Relaxed structures: KTaO3/CaSnO3 on GdScO3(001)

Each layer is strained to the substrate's lattice, and an alloy is one ordered cell. In a superlattice, the layers' middles were held while the interfaces relaxed.

A superlattice of the two layers (Ca11K13O72Sn11Ta13), relaxed in r2SCAN:
120
Lattice="5.601 0 0 0 5.601 0 0 0 47.7155" pbc="T T T"
Sn 0.005 5.582 0.005
O 4.003 1.267 0.336
O 4.352 4 0.345
Ca 5.571 2.559 1.945
Ca 2.82 5.367 1.945
O 0.499 0.174 2
O 2.34 2.94 1.974
O 3.895 1.103 3.537
O 4.499 3.904 3.531
Sn 2.815 2.798 3.964
Sn 5.584 5.6 3.962
O 1.114 1.676 4.36
O 1.687 4.473 4.351
Ca 2.732 0.267 5.917
O 3.38 2.587 5.929
Ca 0.068 3.068 5.921
O 5.023 5.386 5.927
O 1.119 1.673 7.471
O 1.682 4.473 7.471
Sn 0 0 7.895
Sn 2.8 2.8 7.895
O 3.919 1.128 8.319
O 4.482 3.928 8.319
O 0.574 0.209 9.868
Ca 5.538 2.53 9.868
O 2.226 3.01 9.868
Ca 2.864 5.331 9.868
O 3.919 1.128 11.418
O 4.482 3.928 11.418
Sn 0 0 11.842
Sn 2.8 2.8 11.842
O 1.119 1.673 12.266
O 1.682 4.473 12.266
Ca 2.737 0.27 13.816
O 3.375 2.591 13.816
Ca 0.063 3.071 13.816
O 5.027 5.392 13.816
O 1.118 1.669 15.342
O 1.676 4.475 15.369
Sn 5.591 0.01 15.783
Sn 2.798 2.798 15.782
O 3.903 1.119 16.204
O 4.475 3.935 16.236
O 0.547 0.227 17.748
O 2.235 2.984 17.739
Ca 5.527 2.568 17.815
Ca 2.837 5.327 17.763
O 3.917 1.157 19.328
O 4.415 3.951 19.438
Sn 5.594 0.015 19.715
Sn 2.736 2.773 19.725
O 1.551 4.384 20.019
O 1.017 1.731 20.093
K 2.786 0.096 21.737
Ca 5.6 3.073 21.656
O 3.164 2.797 21.779
O 5.373 5.495 21.798
O 1.346 1.469 23.572
O 1.392 4.187 23.585
Ta 5.593 0.072 23.718
Ta 2.834 2.859 23.712
O 4.176 1.379 23.833
O 4.238 4.176 23.839
O 0.09 0.007 25.721
K 2.809 0.013 25.736
K 0.013 2.82 25.738
O 2.74 2.802 25.717
Ta 0.012 0.004 27.718
O 1.41 1.405 27.743
O 4.211 1.407 27.692
Ta 2.803 2.804 27.716
O 1.409 4.206 27.741
O 4.208 4.209 27.69
K 2.806 0.002 29.718
O 5.594 0.002 29.714
K 0.002 2.803 29.717
O 2.818 2.803 29.713
Ta 0 0 31.712
O 1.4 1.401 31.712
O 4.2 1.4 31.713
Ta 2.8 2.8 31.712
O 1.401 4.201 31.712
O 4.201 4.2 31.713
O 0.001 0 33.713
K 2.801 0 33.713
K 0 2.8 33.713
O 2.8 2.801 33.713
Ta 0 0 35.713
O 1.4 1.401 35.714
O 4.2 1.4 35.713
Ta 2.8 2.8 35.713
O 1.401 4.201 35.714
O 4.201 4.2 35.713
K 2.8 0 37.714
O 5.6 0 37.714
K 0 2.801 37.714
O 2.801 2.8 37.714
Ta 0.001 0.004 39.723
O 1.401 1.406 39.704
O 4.199 1.406 39.718
Ta 2.799 2.805 39.705
O 1.401 4.204 39.704
O 4.199 4.204 39.718
O 0.021 0.007 41.707
K 2.799 0.011 41.707
K 0.002 2.811 41.707
O 2.776 2.808 41.711
Ta 5.595 0.021 43.73
O 1.403 1.416 43.742
O 4.2 1.419 43.662
Ta 2.81 2.821 43.69
O 1.403 4.209 43.742
O 4.193 4.213 43.661
K 2.796 0.04 45.67
O 5.484 0.002 45.675
O 2.922 2.801 45.73
K 5.597 2.841 45.674
O 1.227 1.63 47.608
O 1.647 4.394 47.612
Ta 2.743 2.792 47.699
